Relaxed structures from a DFT study of an O vacancy near the interface of amorphous Al2O3 on bixbyite In2O3(001)

They can include metastable forms and reference structures, such as a clean host or a free molecule. Learned potentials proposed many of the starting structures, and made any amorphous part.

A reaction's end (Al44H2In48O137), relaxed in r2SCAN:
231
Lattice="10.1571 0 0 0 10.1571 0 0 0 26.5713" pbc="T T T"
O 7.058 1.137 0.031
O 9.553 3.219 0.009
H 2.272 1.264 0.132
O 6.694 4.113 0.054
O 1.977 4.545 0.18
O 3.991 9.401 0.33
In 2.636 7.787 0.94
In 0.127 4.95 1.042
In 2.798 2.809 1.104
In 5.277 5.406 1.15
In 7.563 7.7 1.135
In 0.05 9.793 1.148
In 7.892 2.696 1.202
In 5.341 0.557 1.301
O 1.187 6.434 2.145
O 9.268 1.254 2.236
O 4.223 4.007 2.21
O 6.329 9.076 2.176
O 3.973 6.779 2.285
O 1.678 9.181 2.377
O 3.695 1.327 2.542
O 8.785 4.164 2.503
O 6.729 6.287 2.499
O 9.03 8.615 2.493
O 1.407 3.601 2.608
O 6.51 1.755 2.675
In 2.646 5.222 3.288
In 7.806 0.126 3.4
In 10.005 2.7 3.7
In 0.476 7.741 3.662
In 5.491 7.729 3.654
In 4.902 2.679 3.776
In 2.653 0.166 3.966
In 7.776 5.226 4.05
O 3.986 8.719 4.739
O 1.352 1.711 4.843
O 6.435 3.682 4.844
O 9.092 6.81 4.814
O 8.738 1.272 4.936
O 3.646 4.143 4.901
O 1.727 6.343 4.878
O 6.765 9.18 4.883
O 6.308 6.44 5.235
O 1.242 9.116 5.194
O 4.083 1.332 5.29
O 9.204 4.037 5.273
In 0.151 0.498 6.238
In 2.682 2.709 6.235
In 5.213 4.902 6.242
In 0.149 5.589 6.23
In 2.665 7.778 6.207
In 7.741 7.776 6.223
In 5.213 9.966 6.215
In 7.774 2.703 6.25
O 6.323 1.366 7.194
O 1.263 4.053 7.219
O 4.093 6.444 7.201
O 9.178 9.12 7.187
O 3.628 9.206 7.545
O 1.71 1.287 7.593
O 6.792 4.134 7.574
O 8.724 6.364 7.567
O 1.331 6.826 7.65
O 6.401 8.753 7.64
O 9.109 1.734 7.678
O 4.018 3.671 7.679
In 7.744 0.172 8.411
In 2.676 5.253 8.44
In 0.493 2.713 8.777
In 5.567 2.712 8.784
In 4.853 7.8 8.758
In 9.943 7.792 8.768
In 2.672 0.174 9.111
In 7.762 5.258 9.106
O 6.408 6.837 9.85
O 4.006 1.748 9.939
O 9.114 3.683 9.887
O 1.321 8.769 9.894
O 8.714 9.223 9.948
O 6.787 1.293 9.953
O 1.708 4.143 9.999
O 3.626 6.393 9.975
O 6.36 4.077 10.322
O 9.188 6.449 10.346
O 4.081 9.165 10.322
O 1.246 1.376 10.368
In 5.188 0.547 11.328
In 7.785 2.727 11.287
In 0.136 4.897 11.317
In 5.245 5.626 11.292
In 2.673 7.835 11.306
In 7.719 7.806 11.29
In 0.109 10.01 11.309
In 2.669 2.697 11.355
O 4.127 4.058 12.183
O 6.272 9.149 12.238
O 9.178 1.39 12.387
O 1.23 6.447 12.354
O 6.416 1.833 12.632
O 6.797 6.382 12.626
O 8.755 4.136 12.666
O 4.02 6.897 12.696
O 9.086 8.781 12.657
O 1.672 9.209 12.665
O 1.361 3.669 12.778
O 3.611 1.332 12.856
In 7.667 0.152 13.428
In 2.729 5.292 13.403
In 4.922 2.778 13.841
In 0.395 7.758 13.81
In 9.985 2.755 13.941
In 5.5 7.771 13.94
In 7.877 5.332 14.175
In 2.535 0.1 14.281
O 3.876 4.321 14.84
O 8.926 6.997 14.905
O 6.966 8.985 14.881
O 4.137 9.089 15.008
O 1.061 1.452 15.115
O 6.719 3.603 15.066
O 8.674 1.145 15.2
O 5.789 1.289 15.18
O 6.11 6.182 15.28
O 2.123 6.315 15.254
O 9.355 4.18 15.389
O 1.097 8.942 15.44
Al 7.249 2.033 15.773
Al 7.981 8.094 15.941
Al 4.753 0.208 16.067
Al 10.127 0.203 16.108
Al 6 4.743 16.244
O 3.333 1.222 16.324
Al 3.088 4.981 16.306
O 1.634 3.924 16.462
Al 1.713 7.356 16.665
Al 1.896 2.136 16.777
Al 0.074 4.798 16.777
O 9.115 9.078 16.917
O 4.631 4.104 17.17
O 0.175 6.531 17.254
O 7.462 4.881 17.373
O 7.034 7.632 17.352
O 7.307 2.106 17.532
O 5.624 9.974 17.514
O 0.596 1.117 17.557
O 3.023 6.246 17.608
O 1.434 8.576 17.985
Al 9.835 8.122 18.329
Al 8.009 3.494 18.425
O 9.785 3.986 18.402
Al 7.447 6.307 18.389
O 2.405 2.827 18.545
Al 5.852 8.422 18.471
Al 4.134 3.226 18.608
Al 6.509 0.867 18.687
O 4.173 8.212 18.956
O 5.929 6.494 19.237
Al 0.719 0.71 19.292
Al 3.778 6.406 19.311
Al 2.566 8.755 19.298
O 4.983 1.816 19.373
O 8.759 6.957 19.422
Al 1.092 3.598 19.509
O 6.806 9.421 19.562
O 9.721 9.506 19.609
O 6.88 3.931 19.689
O 4.181 4.573 19.732
O 2.416 0.274 19.79
O 7.69 1.461 19.975
O 2.166 7.248 20.107
O 0.274 2.179 20.219
Al 5.874 5.274 20.606
Al 8.199 9.859 20.628
O 1.82 4.714 20.702
Al 3.934 0.993 20.783
Al 6.504 2.565 20.889
O 4.358 6.341 21.209
Al 8.485 6.815 21.229
Al 3.609 4.186 21.54
Al 1.535 6.338 21.456
O 3.088 2.398 21.559
O 5.581 1.196 21.704
Al 9.34 2.279 21.658
O 7.236 5.713 21.692
O 5.438 3.911 21.785
O 7.849 8.394 21.789
O 3.74 9.474 21.787
O 9.981 6.158 21.939
O 9.13 0.532 21.974
O 7.812 3.003 22.03
Al 4.001 7.718 22.23
O 0.244 3.365 22.619
O 2.344 7.323 22.755
O 1.446 0.876 22.915
Al 1.911 2.737 22.995
Al 6.934 4.219 23.056
O 2.851 4.364 23.178
Al 2.907 10.121 23.205
Al 10.1 0.017 23.349
Al 5.753 1.162 23.445
Al 9.947 4.969 23.359
Al 6.945 8.246 23.361
O 5.223 7.711 23.52
O 0.11 8.54 23.939
O 6.844 9.963 24.005
O 4.117 0.923 24.059
O 6.239 2.692 24.127
O 8.432 4.635 24.122
O 6.103 5.319 24.179
O 7.962 7.277 24.399
O 0.892 5.801 24.467
Al 1.754 7.653 24.519
O 9.311 1.06 24.598
O 2.55 9.322 24.687
O 1.657 2.825 24.774
Al 4.886 6.375 24.894
Al 2.462 4.825 25.043
Al 7.497 5.676 25.314
O 3.166 6.73 25.279
Al 7.888 0.283 25.381
Al 9.444 7.701 25.382
Al 0.211 2.192 25.499
Al 5.455 3.283 25.584
O 4.252 4.588 25.641
Al 3.475 0.442 25.717
O 6.055 6.762 26.273
O 0.908 7.93 26.255
O 8.57 9.053 26.275
O 4.504 1.965 26.405
H 0.497 0.767 26.452
O 8.807 6.293 26.539

A reaction's end (Al44In48O137), relaxed in r2SCAN:
229
Lattice="10.1571 0 0 0 10.1571 0 0 0 26.5713" pbc="T T T"
O 6.698 4.147 0.045
O 3.68 9.653 0.27
In 0.122 4.944 0.973
In 2.537 7.937 0.967
In 2.82 2.932 1.126
In 5.289 5.508 1.126
In 0.204 0.014 1.169
In 5.225 0.602 1.204
In 7.858 2.739 1.162
In 7.625 7.802 1.151
O 1.167 6.467 2.084
O 6.252 9.149 2.108
O 4.212 4.128 2.216
O 3.945 6.886 2.227
O 9.163 1.409 2.294
O 3.589 1.427 2.486
O 1.378 3.713 2.549
O 8.757 4.241 2.459
O 6.729 6.389 2.479
O 9.054 8.801 2.457
O 1.666 9.219 2.474
O 6.402 1.801 2.601
In 2.627 5.33 3.287
In 7.74 0.211 3.372
In 0.423 7.82 3.626
In 5.46 7.809 3.622
In 9.97 2.808 3.699
In 4.868 2.746 3.751
In 2.623 0.234 3.991
In 7.744 5.288 4.019
O 3.96 8.777 4.739
O 1.311 1.797 4.823
O 6.406 3.736 4.822
O 9.056 6.877 4.784
O 8.688 1.33 4.944
O 3.608 4.207 4.887
O 1.681 6.425 4.853
O 6.727 9.237 4.85
O 6.271 6.496 5.207
O 1.208 9.185 5.221
O 4.056 1.391 5.255
O 9.165 4.11 5.258
In 0.105 0.559 6.228
In 2.649 2.77 6.226
In 7.738 2.755 6.243
In 5.186 4.959 6.228
In 0.118 5.654 6.216
In 2.627 7.842 6.203
In 7.708 7.831 6.201
In 5.184 10.017 6.204
O 6.286 1.411 7.189
O 1.227 4.109 7.207
O 4.057 6.494 7.189
O 9.139 9.167 7.183
O 3.606 9.257 7.541
O 1.687 1.338 7.579
O 6.76 4.181 7.563
O 8.69 6.412 7.551
O 1.301 6.874 7.64
O 6.371 8.796 7.622
O 9.076 1.786 7.678
O 3.992 3.717 7.666
In 7.717 0.211 8.405
In 2.646 5.297 8.432
In 4.831 7.836 8.749
In 0.472 2.753 8.771
In 5.537 2.752 8.78
In 9.911 7.835 8.76
In 2.644 0.211 9.104
In 7.744 5.291 9.097
O 6.386 6.868 9.844
O 6.763 1.325 9.946
O 3.987 1.775 9.932
O 9.093 3.715 9.888
O 1.299 8.797 9.89
O 8.687 9.256 9.947
O 1.69 4.172 9.992
O 3.608 6.423 9.967
O 6.347 4.105 10.314
O 9.171 6.477 10.337
O 4.058 9.192 10.316
O 1.223 1.404 10.361
In 5.173 0.565 11.323
In 7.771 2.748 11.286
In 0.118 4.92 11.318
In 5.228 5.648 11.287
In 7.7 7.825 11.289
In 2.657 7.858 11.304
In 0.091 10.032 11.308
In 2.653 2.718 11.351
O 4.116 4.072 12.174
O 6.254 9.165 12.242
O 9.163 1.404 12.393
O 1.22 6.461 12.354
O 6.406 1.845 12.627
O 6.786 6.392 12.629
O 8.75 4.147 12.672
O 4.007 6.91 12.695
O 9.071 8.793 12.654
O 1.656 9.227 12.662
O 1.347 3.68 12.776
O 3.598 1.341 12.854
In 7.65 0.155 13.436
In 2.721 5.299 13.401
In 4.917 2.777 13.839
In 0.38 7.772 13.806
In 9.986 2.753 13.948
In 5.495 7.761 13.948
In 7.873 5.33 14.182
In 2.53 0.1 14.284
O 3.86 4.298 14.83
O 8.928 6.989 14.91
O 6.967 8.966 14.887
O 4.133 9.086 15.005
O 1.061 1.446 15.137
O 6.725 3.592 15.07
O 8.676 1.126 15.205
O 5.794 1.276 15.172
O 6.109 6.159 15.295
O 2.127 6.294 15.258
O 9.36 4.163 15.408
O 1.09 8.937 15.44
Al 7.253 2.022 15.771
Al 7.984 8.08 15.953
Al 4.758 0.198 16.067
Al 10.128 0.189 16.126
O 3.341 1.213 16.346
Al 6.025 4.721 16.27
Al 3.096 4.95 16.302
O 1.642 3.899 16.482
Al 1.718 7.319 16.673
Al 1.895 2.114 16.798
Al 0.08 4.765 16.805
O 9.116 9.061 16.937
O 4.643 4.071 17.17
O 0.18 6.5 17.266
O 7.491 4.841 17.396
O 7.047 7.594 17.364
O 7.316 2.087 17.526
O 5.649 9.944 17.497
O 0.597 1.098 17.587
O 3.043 6.206 17.602
O 1.445 8.543 17.984
Al 9.845 8.101 18.341
O 9.817 3.951 18.448
Al 7.458 6.271 18.405
Al 8.04 3.443 18.454
Al 5.868 8.406 18.462
O 2.408 2.8 18.573
Al 4.145 3.179 18.605
Al 6.529 0.843 18.675
O 4.196 8.163 18.945
O 5.923 6.427 19.233
Al 0.749 0.692 19.329
O 4.988 1.754 19.332
Al 3.823 6.346 19.294
Al 2.587 8.701 19.294
O 8.768 6.927 19.433
Al 1.125 3.561 19.571
O 6.823 9.4 19.56
O 9.75 9.483 19.635
O 6.905 3.896 19.709
O 2.444 0.226 19.775
O 4.187 4.502 19.756
O 7.731 1.444 19.941
O 2.184 7.153 20.053
O 0.314 2.155 20.305
Al 5.875 5.212 20.613
Al 8.22 9.848 20.633
Al 4.013 0.94 20.739
O 1.865 4.62 20.845
Al 6.61 2.539 20.914
O 4.387 6.255 21.227
Al 8.501 6.765 21.24
Al 1.541 6.303 21.432
O 3.149 2.292 21.584
Al 3.627 4.06 21.614
O 5.676 1.162 21.671
O 7.231 5.685 21.703
O 3.848 9.383 21.663
Al 9.454 2.232 21.798
O 5.48 3.855 21.809
O 7.892 8.364 21.772
O 9.992 6.046 21.913
O 9.102 0.505 22.033
O 7.92 3.013 22.049
Al 4.073 7.657 22.188
O 1.467 0.705 22.727
O 2.38 7.317 22.669
O 0.376 3.19 22.901
Al 2.937 9.968 23.048
Al 6.97 4.224 23.06
Al 2.054 2.463 23.153
Al 7.011 8.27 23.343
Al 5.78 1.149 23.42
O 2.965 4.059 23.397
Al 10.01 4.882 23.384
Al 10.137 10.096 23.355
O 5.295 7.724 23.476
O 4.117 0.86 23.893
O 0.109 8.451 23.885
O 6.883 9.972 23.994
O 6.221 2.686 24.13
O 8.458 4.656 24.115
O 6.1 5.287 24.211
O 1.029 5.747 24.342
O 7.98 7.273 24.391
Al 1.763 7.613 24.439
O 2.556 9.255 24.551
O 9.416 0.931 24.693
Al 4.991 6.487 24.87
O 1.929 1.87 24.988
Al 2.617 4.982 25.014
O 3.251 6.727 25.112
Al 7.532 5.691 25.318
Al 7.893 0.278 25.401
Al 9.463 7.727 25.394
Al 3.258 0.588 25.482
Al 5.435 3.344 25.565
Al 0.329 1.917 25.741
O 4.29 4.682 25.805
O 0.978 7.78 26.134
O 4.312 2.031 26.324
O 6.105 6.85 26.257
O 8.579 9.056 26.268
O 6.972 1.169 26.546
O 9.565 3.146 26.52
O 1.838 4.306 26.469
O 8.831 6.298 26.532

A reaction's end (Al44H2In48O137), relaxed in HSE06:
231
Lattice="10.1571 0 0 0 10.1571 0 0 0 26.5713" pbc="T T T"
O 6.89 1.129 0.031
O 8.801 6.353 0.029
O 9.358 3.307 0.09
O 6.288 3.925 0.247
O 1.891 4.432 0.214
O 3.899 9.431 0.387
In 2.553 7.839 1.047
In 0.059 4.946 1.168
In 7.734 7.849 1.248
In 0.39 0.191 1.269
In 7.728 2.719 1.277
In 2.606 2.765 1.291
In 5.324 5.488 1.305
In 5.242 0.569 1.359
O 4.105 4.073 2.238
O 1.144 6.462 2.18
O 6.316 9.119 2.197
O 9.124 1.422 2.328
O 3.967 6.829 2.35
O 6.776 6.413 2.538
O 9.111 8.83 2.545
O 3.615 1.365 2.596
O 8.669 4.22 2.564
O 1.754 9.156 2.572
O 6.39 1.751 2.729
O 1.292 3.71 2.722
In 7.783 0.177 3.447
In 2.613 5.296 3.35
In 0.449 7.827 3.703
In 5.487 7.805 3.698
In 4.841 2.745 3.81
In 9.917 2.767 3.801
In 2.644 0.189 4.093
In 7.743 5.29 4.118
O 9.073 6.866 4.846
O 3.995 8.755 4.824
O 1.309 1.756 4.886
O 6.393 3.726 4.875
O 3.611 4.186 4.946
O 1.694 6.406 4.919
O 6.749 9.224 4.923
O 8.697 1.313 5.01
O 4.061 1.377 5.332
O 9.149 4.096 5.342
O 6.283 6.482 5.268
O 1.228 9.159 5.31
In 0.12 0.539 6.293
In 2.649 2.748 6.274
In 7.731 2.738 6.3
In 5.186 4.939 6.278
In 0.131 5.638 6.264
In 2.645 7.812 6.262
In 7.724 7.82 6.26
In 5.198 10.004 6.263
O 6.3 1.396 7.238
O 1.238 4.089 7.243
O 4.069 6.472 7.234
O 9.149 9.152 7.231
O 1.693 1.322 7.631
O 6.758 4.167 7.602
O 8.704 6.399 7.591
O 3.621 9.235 7.589
O 9.084 1.764 7.721
O 3.997 3.702 7.709
O 1.312 6.845 7.69
O 6.384 8.787 7.673
In 7.729 0.197 8.446
In 2.656 5.275 8.465
In 0.48 2.735 8.803
In 5.542 2.737 8.814
In 4.843 7.82 8.784
In 9.926 7.818 8.794
In 2.657 0.192 9.139
In 7.753 5.275 9.124
O 9.1 3.701 9.9
O 6.396 6.846 9.862
O 1.311 8.786 9.913
O 6.769 1.312 9.976
O 4.001 1.748 9.953
O 1.697 4.151 10.009
O 3.619 6.408 9.987
O 8.704 9.24 9.972
O 6.36 4.087 10.332
O 4.071 9.175 10.346
O 1.24 1.388 10.391
O 9.178 6.462 10.357
In 5.188 0.549 11.342
In 7.773 2.732 11.299
In 0.128 4.903 11.318
In 5.237 5.626 11.293
In 2.672 7.84 11.315
In 7.712 7.814 11.296
In 0.106 10.019 11.324
In 2.671 2.7 11.361
O 4.13 4.048 12.168
O 6.279 9.153 12.249
O 9.161 1.386 12.391
O 1.232 6.442 12.351
O 6.796 6.38 12.616
O 6.419 1.826 12.653
O 8.756 4.131 12.651
O 4.024 6.887 12.693
O 9.085 8.789 12.657
O 1.673 9.202 12.667
O 1.354 3.667 12.762
O 3.629 1.314 12.852
In 7.663 0.138 13.447
In 2.737 5.276 13.374
In 0.383 7.752 13.784
In 4.923 2.733 13.864
In 10 2.729 13.914
In 5.524 7.743 13.932
In 7.877 5.314 14.149
In 2.587 0.052 14.274
O 3.839 4.251 14.796
O 8.925 6.975 14.868
O 6.983 8.952 14.898
O 1.076 1.392 15.045
O 4.178 9.035 14.994
O 6.73 3.575 15.083
O 8.693 1.114 15.203
O 5.827 1.241 15.21
O 2.147 6.26 15.229
O 9.346 4.15 15.339
O 6.136 6.155 15.263
O 1.126 8.877 15.422
Al 7.276 2.009 15.778
Al 8 8.051 15.953
Al 4.812 0.12 16.081
Al 10.155 0.145 16.061
O 3.37 1.148 16.223
Al 6.045 4.742 16.249
Al 3.069 4.915 16.261
O 1.619 3.848 16.401
Al 1.702 7.297 16.627
Al 1.943 2.066 16.685
Al 0.081 4.762 16.707
O 9.162 9.029 16.905
O 4.65 4.086 17.099
O 0.15 6.495 17.186
O 7.462 4.87 17.404
O 7.082 7.584 17.384
O 0.676 1.035 17.477
O 7.329 2.06 17.545
O 2.883 6.114 17.601
O 5.598 9.889 17.593
O 1.507 8.496 17.986
O 9.785 3.929 18.3
Al 9.911 8.075 18.326
O 2.497 2.742 18.427
Al 8.025 3.469 18.401
Al 7.608 6.3 18.424
Al 4.203 3.189 18.529
Al 5.896 8.29 18.594
Al 6.564 0.809 18.693
O 4.195 7.946 18.964
Al 0.813 0.623 19.192
Al 1.127 3.535 19.312
Al 2.657 8.678 19.306
O 5.074 1.827 19.367
Al 3.362 6.168 19.358
O 8.945 6.901 19.441
O 6.28 6.604 19.482
O 4.344 4.546 19.633
O 6.869 9.421 19.593
O 9.787 9.471 19.569
O 2.521 0.23 19.71
O 6.985 3.905 19.738
O 7.802 1.47 20.011
O 0.338 2.098 20.039
O 1.941 4.858 20.166
O 2.124 7.298 20.23
Al 5.968 5.289 20.624
Al 8.309 9.742 20.637
Al 3.952 0.99 20.735
Al 6.464 2.546 20.87
O 4.274 6.214 21.218
Al 8.597 6.708 21.244
Al 9.173 2.192 21.328
Al 3.676 4.226 21.378
O 3.091 2.45 21.467
Al 1.696 6.181 21.569
O 5.558 1.181 21.672
O 3.752 9.469 21.742
O 5.441 3.911 21.79
O 7.359 5.589 21.787
O 7.936 8.301 21.774
O 9.206 0.503 21.942
O 10.105 6.093 21.954
O 7.716 2.818 22.114
O 0.084 3.378 22.161
Al 4.018 7.689 22.2
O 2.408 4.646 22.604
Al 1.708 2.856 22.676
O 2.404 7.358 22.806
O 1.497 1.019 22.996
Al 6.974 4.124 23.079
Al 2.928 10.15 23.143
Al 0.033 4.888 23.312
Al 7.018 8.208 23.34
Al 10.098 0.197 23.424
Al 5.84 1.145 23.4
O 5.303 7.599 23.442
O 4.211 0.871 24.013
O 0.138 8.732 24.002
O 6.909 9.937 23.977
O 6.224 2.649 24.206
O 8.671 4.381 24.213
O 6.285 5.249 24.245
O 1.096 3.439 24.382
O 8.079 7.266 24.378
O 0.861 5.986 24.498
Al 1.81 7.678 24.533
O 2.676 9.277 24.604
O 9.237 1.248 24.664
Al 4.879 6.209 24.84
Al 9.607 2.983 25.008
O 4.047 4.433 25.083
H 2 1.536 25.16
Al 2.294 4.964 25.155
Al 7.543 5.842 25.343
O 3.197 6.682 25.346
Al 7.861 0.313 25.436
Al 9.535 7.811 25.412
Al 3.575 0.307 25.605
Al 5.221 3.192 25.572
H 1.727 1.176 25.778
O 6.023 6.645 26.245
O 1 7.943 26.227
O 8.575 9.102 26.274
O 4.146 1.909 26.401

A reaction's end (Al44H2In48O137), relaxed in HSE06:
231
Lattice="10.1571 0 0 0 10.1571 0 0 0 26.5713" pbc="T T T"
O 8.798 6.28 0.049
O 7.06 1.097 0.083
O 9.47 3.274 0.111
O 6.563 4.111 0.098
O 1.949 4.585 0.233
O 3.899 9.526 0.393
In 2.621 7.862 1.002
In 2.73 2.826 1.109
In 0.096 4.95 1.167
In 7.6 7.774 1.161
In 0.063 9.886 1.19
In 5.313 0.601 1.317
In 7.831 2.693 1.26
In 5.335 5.482 1.277
O 4.178 4.073 2.197
O 1.165 6.456 2.204
O 6.309 9.112 2.192
O 9.203 1.318 2.324
O 3.972 6.834 2.326
O 3.619 1.394 2.543
O 6.763 6.373 2.543
O 9.039 8.693 2.513
O 1.665 9.198 2.468
O 1.363 3.634 2.637
O 8.719 4.18 2.57
O 6.442 1.775 2.711
In 2.621 5.26 3.313
In 7.78 0.165 3.439
In 0.462 7.787 3.702
In 5.49 7.792 3.693
In 4.852 2.728 3.781
In 9.969 2.726 3.753
In 2.635 0.201 4.005
In 7.762 5.26 4.109
O 9.082 6.844 4.844
O 3.979 8.76 4.775
O 1.328 1.74 4.876
O 6.404 3.711 4.864
O 3.624 4.17 4.91
O 1.714 6.375 4.912
O 6.752 9.21 4.912
O 8.711 1.292 4.994
O 1.235 9.147 5.248
O 4.069 1.363 5.296
O 9.182 4.068 5.318
O 6.295 6.47 5.259
In 2.655 7.804 6.234
In 5.197 9.999 6.242
In 0.135 0.522 6.273
In 2.667 2.731 6.256
In 7.752 2.725 6.28
In 5.197 4.924 6.26
In 0.144 5.615 6.257
In 7.732 7.804 6.254
O 6.31 1.385 7.222
O 1.257 4.074 7.236
O 4.08 6.463 7.217
O 9.164 9.139 7.215
O 1.705 1.307 7.616
O 6.775 4.155 7.59
O 8.717 6.386 7.585
O 3.626 9.223 7.568
O 9.098 1.751 7.707
O 4.012 3.691 7.688
O 1.323 6.841 7.673
O 6.39 8.78 7.657
In 7.739 0.189 8.432
In 2.668 5.268 8.453
In 0.491 2.725 8.794
In 5.557 2.73 8.801
In 4.851 7.812 8.77
In 9.938 7.808 8.786
In 2.668 0.184 9.129
In 7.762 5.266 9.118
O 4.011 1.747 9.946
O 9.111 3.693 9.896
O 6.405 6.842 9.855
O 1.321 8.78 9.908
O 6.781 1.307 9.967
O 1.708 4.147 10.002
O 3.628 6.404 9.978
O 8.714 9.234 9.959
O 6.367 4.083 10.325
O 4.081 9.172 10.334
O 1.251 1.383 10.382
O 9.188 6.456 10.352
In 5.196 0.548 11.337
In 7.781 2.729 11.296
In 0.139 4.899 11.316
In 5.246 5.624 11.291
In 2.681 7.838 11.313
In 7.72 7.812 11.29
In 0.115 10.017 11.318
In 2.681 2.7 11.359
O 4.137 4.051 12.174
O 6.287 9.154 12.246
O 9.171 1.385 12.39
O 1.239 6.441 12.357
O 6.802 6.381 12.614
O 6.425 1.826 12.651
O 8.762 4.131 12.652
O 4.031 6.888 12.692
O 9.091 8.789 12.65
O 1.681 9.203 12.667
O 1.362 3.666 12.761
O 3.635 1.316 12.852
In 7.671 0.14 13.447
In 2.745 5.278 13.385
In 0.388 7.758 13.786
In 4.929 2.736 13.867
In 10.005 2.733 13.919
In 5.529 7.749 13.933
In 7.884 5.317 14.153
In 2.589 0.058 14.279
O 3.843 4.253 14.81
O 8.929 6.982 14.871
O 6.99 8.956 14.897
O 4.184 9.044 14.999
O 1.08 1.399 15.058
O 6.734 3.579 15.091
O 8.696 1.121 15.208
O 5.828 1.246 15.217
O 2.161 6.268 15.246
O 9.355 4.159 15.343
O 6.141 6.159 15.264
O 1.127 8.884 15.428
Al 7.278 2.012 15.789
Al 8.003 8.057 15.959
Al 4.811 0.13 16.092
Al 0.003 0.154 16.074
O 3.37 1.155 16.238
Al 6.048 4.747 16.256
Al 3.074 4.923 16.279
O 1.621 3.857 16.415
Al 1.701 7.302 16.642
Al 1.947 2.077 16.704
Al 0.08 4.769 16.72
O 9.163 9.038 16.912
O 4.655 4.099 17.118
O 0.147 6.503 17.195
O 7.47 4.881 17.408
O 7.081 7.596 17.391
O 0.68 1.045 17.494
O 7.328 2.066 17.557
O 2.876 6.12 17.626
O 5.596 9.899 17.606
O 1.503 8.505 17.998
O 9.787 3.943 18.318
Al 9.905 8.089 18.339
Al 8.023 3.479 18.412
Al 7.605 6.31 18.433
O 2.499 2.765 18.451
Al 4.208 3.21 18.558
Al 5.889 8.298 18.606
Al 6.56 0.815 18.713
O 4.185 7.967 18.987
Al 0.805 0.641 19.216
Al 1.131 3.559 19.34
Al 2.644 8.698 19.322
O 5.068 1.84 19.402
Al 3.357 6.195 19.386
O 6.268 6.611 19.482
O 8.939 6.912 19.455
O 6.859 9.42 19.612
O 9.779 9.485 19.578
O 2.512 0.244 19.748
O 6.964 3.912 19.733
O 4.337 4.575 19.654
O 7.788 1.463 20.025
O 0.336 2.122 20.059
O 1.944 4.873 20.219
O 2.113 7.325 20.259
Al 5.96 5.296 20.625
Al 8.3 9.757 20.657
Al 3.94 1.016 20.789
Al 6.462 2.548 20.882
O 4.255 6.25 21.241
Al 8.595 6.722 21.261
Al 9.197 2.208 21.361
Al 3.663 4.263 21.404
O 3.082 2.489 21.508
Al 1.692 6.218 21.613
O 5.552 1.2 21.718
O 5.436 3.93 21.798
O 7.347 5.607 21.794
O 7.937 8.308 21.805
O 3.739 9.519 21.826
O 9.221 0.509 21.948
O 10.098 6.106 21.983
O 7.74 2.87 22.08
O 0.097 3.4 22.208
Al 4 7.729 22.23
Al 1.718 2.891 22.74
O 2.423 4.703 22.669
O 2.386 7.417 22.85
O 1.485 1.067 23.042
Al 6.969 4.138 23.059
Al 2.924 0.064 23.233
Al 10.112 0.196 23.438
Al 0.008 4.915 23.357
Al 7.029 8.167 23.379
Al 5.807 1.134 23.454
O 5.292 7.601 23.468
O 0.107 8.719 24.021
O 6.886 9.908 24.006
O 4.17 0.973 24.09
O 6.281 2.656 24.171
O 8.66 4.36 24.259
O 6.237 5.217 24.259
O 1.109 3.512 24.423
O 8.05 7.14 24.387
O 0.786 6.075 24.549
O 9.21 1.257 24.612
Al 1.779 7.796 24.567
O 2.581 9.415 24.707
Al 4.877 6.281 24.843
Al 9.643 2.957 25.021
O 4.064 4.525 25.162
Al 2.29 5.051 25.153
Al 7.907 0.27 25.416
Al 7.522 5.662 25.419
O 3.179 6.779 25.35
Al 9.525 7.649 25.377
Al 5.363 3.343 25.511
Al 3.452 0.54 25.729
O 8.531 8.983 26.234
O 6.014 6.701 26.265
O 0.948 7.968 26.303
H 2.154 1.536 26.363
O 4.48 2.047 26.442
H 0.475 0.696 26.461
